Relaxed structures: Fm-3m Au(111) on Pnnm FeAs2(010)

4 cells of Au(111) on 2 of FeAs2(010), with [1-10] along [001]; the film is strained by +4.1% and −1.5% in the plane and −1.7% along its normal. The learned potential PET-MAD placed the film on the substrate, for up to three pairs of terminations. DFT then relaxed up to 6 Å on each side of the interface, with the rest of the substrate held and the rest of the film rigid, and the same atoms of each slab alone.

The interface (As32Au20Fe16), relaxed in r2SCAN+rVV10:
68
Lattice="-5.7271 0 0 -2.8636 -5.2411 0 0 0 48" pbc="T T F"
As -5.724 -0.95 7.035
As -2.861 -0.95 7.035
Fe -4.296 -2.553 7.993
Fe -1.433 -2.553 7.993
As -5.722 -4.279 8.677
As -2.859 -4.279 8.677
As -4.294 -1.678 10.065
As -1.43 -1.678 10.065
Fe -5.724 -5.236 10.853
Fe -2.861 -5.236 10.853
As -7.157 -3.574 11.67
As -4.293 -3.574 11.67
As -5.727 -0.936 12.99
As -2.864 -0.936 12.99
Fe -4.295 -2.621 13.808
Fe -1.432 -2.621 13.808
As -5.727 -4.306 14.626
As -2.864 -4.306 14.626
As -4.295 -1.685 15.966
As -1.432 -1.685 15.966
Fe -2.864 0 16.784
Fe 0 0 16.784
As -7.159 -3.556 17.602
As -4.295 -3.556 17.602
As -5.727 -0.936 18.942
As -2.864 -0.936 18.942
Fe -4.295 -2.621 19.76
Fe -1.432 -2.621 19.76
As -5.727 -4.306 20.578
As -2.864 -4.306 20.578
As -4.295 -1.685 21.918
As -1.432 -1.685 21.918
Fe -2.864 0 22.736
Fe 0 0 22.736
As -7.159 -3.556 23.554
As -4.295 -3.556 23.554
As -5.728 -0.95 24.885
As -2.864 -0.95 24.885
Fe -4.296 -2.62 25.717
Fe -1.432 -2.62 25.717
As -5.727 -4.307 26.504
As -2.864 -4.307 26.504
As -4.297 -1.649 27.863
As -1.433 -1.649 27.863
Fe -5.726 -5.204 28.617
Fe -2.863 -5.204 28.617
As -7.156 -3.583 29.422
As -4.293 -3.583 29.422
Au -5.748 -0.239 31.454
Au -2.884 -0.24 31.454
Au -7.164 -2.721 31.725
Au -4.301 -2.72 31.725
Au -4.298 -1.066 33.948
Au -1.434 -1.067 33.948
Au -5.726 -3.747 33.972
Au -2.862 -3.747 33.972
Au -7.138 -4.647 36.274
Au -4.275 -4.647 36.274
Au -5.706 -2.027 36.274
Au -2.843 -2.027 36.274
Au -7.137 -2.918 38.597
Au -4.274 -2.918 38.597
Au -5.705 -0.297 38.597
Au -2.842 -0.297 38.597
Au -5.703 -3.814 40.974
Au -2.84 -3.814 40.974
Au -4.271 -1.194 40.974
Au -1.408 -1.194 40.974

The strained slab of Fm-3m Au(111) alone (Au20), relaxed in r2SCAN+rVV10:
20
Lattice="-5.7271 0 0 -2.8636 -5.2411 0 0 0 22.4" pbc="T T F"
Au -7.153 -2.776 6.548
Au -4.29 -2.776 6.548
Au -5.722 -0.156 6.548
Au -2.858 -0.156 6.548
Au -5.734 -3.712 8.893
Au -2.87 -3.712 8.893
Au -4.302 -1.092 8.893
Au -1.439 -1.092 8.893
Au -7.164 -4.634 11.199
Au -4.3 -4.634 11.199
Au -5.732 -2.013 11.199
Au -2.869 -2.013 11.199
Au -7.163 -2.904 13.522
Au -4.299 -2.904 13.522
Au -5.731 -0.284 13.522
Au -2.867 -0.284 13.522
Au -5.729 -3.801 15.898
Au -2.865 -3.801 15.898
Au -4.297 -1.18 15.898
Au -1.433 -1.18 15.898
